Relaxed surfaces of Ca2ScTaO6 (P21/c)

Miller indices refer to the conventional cell with roughly a = 5.5 Å, b = 5.7 Å, c = 9.7 Å, beta = 124.9°. A slab's termination, or an adsorbate's site, needn't be the most stable one. Unless it was free, the lattice is the bulk crystal's, which may come from another functional.

A (10-1) slab (8 Ca, 24 O, 4 Sc and 4 Ta atoms), relaxed in r2SCAN:
40
Lattice="5.6551 0 0 0 7.8546 0 0 0 25.5381" pbc="T T F"
O 1.032 0.048 7.809
O 0.855 3.857 7.776
O 3.102 5.995 8.056
Ca 5.465 5.849 8.335
Ca 5.487 1.959 8.549
O 3.1 1.847 8.614
Sc 2.557 3.978 8.595
Ta 2.655 7.772 8.723
O 4.52 7.581 9.659
O 4.523 4.235 9.816
O 1.756 4.277 10.415
O 1.877 7.528 10.395
O 0.284 2.014 10.818
Ta 0.012 3.92 11.345
Sc 5.632 0.014 11.352
Ca 3.161 5.835 11.396
Ca 2.583 1.969 11.509
O 5.521 5.831 11.882
O 3.996 0.404 12.546
O 4.092 3.484 12.478
O 1.169 3.511 12.992
O 1.264 0.43 13.06
O 2.694 5.938 13.656
Ca 5.411 1.945 14.029
Ca 0.333 5.934 14.142
Sc 2.804 3.901 14.186
Ta 2.84 7.849 14.193
O 3.112 1.901 14.72
O 4.705 4.241 15.143
O 4.584 7.492 15.123
O 1.696 7.535 15.722
O 1.692 4.189 15.879
Ta 5.482 3.998 16.815
O 0.272 2.067 16.925
Sc 5.384 7.791 16.943
Ca 2.66 1.956 16.989
Ca 2.637 5.92 17.203
O 0.275 5.774 17.482
O 3.859 3.867 17.729
O 3.683 0.058 17.762

A (10-1) slab with H added as an adsorbate (8 Ca, 1 H, 24 O, 4 Sc and 4 Ta atoms, net moment 1 μB), relaxed in r2SCAN with the first 27 atoms held:
41
Lattice="5.6551 0 0 0 7.8546 0 0 0 25.5381" pbc="T T F"
O 0.855 3.857 6.526
O 1.032 0.048 6.559
O 3.102 5.995 6.806
Ca 5.465 5.849 7.085
Ca 5.487 1.959 7.299
Sc 2.557 3.978 7.345
O 3.1 1.847 7.364
Ta 2.655 7.772 7.473
O 4.52 7.581 8.409
O 4.523 4.235 8.566
O 1.877 7.528 9.145
O 1.756 4.277 9.165
O 0.284 2.014 9.568
Sc 5.632 0.014 10.102
Ta 0.012 3.92 10.095
Ca 3.161 5.835 10.146
Ca 2.583 1.969 10.259
O 5.521 5.831 10.632
O 4.092 3.484 11.228
O 3.996 0.404 11.296
O 1.169 3.511 11.742
O 1.264 0.43 11.81
O 2.694 5.938 12.406
Ca 5.411 1.945 12.779
Sc 2.804 3.901 12.936
Ca 0.333 5.934 12.892
Ta 2.84 7.849 12.943
O 3.083 1.901 13.468
O 4.671 4.297 13.854
O 4.562 7.497 13.915
O 1.72 7.507 14.509
O 1.686 4.18 14.641
O 0.181 2.056 15.405
Ta 5.431 3.976 15.507
Ca 2.571 1.964 15.711
Sc 5.589 7.78 15.682
Ca 2.592 5.864 15.98
O 0.23 5.743 16.182
O 3.834 3.819 16.464
O 3.77 0.065 16.681
H 3.796 0.166 17.639
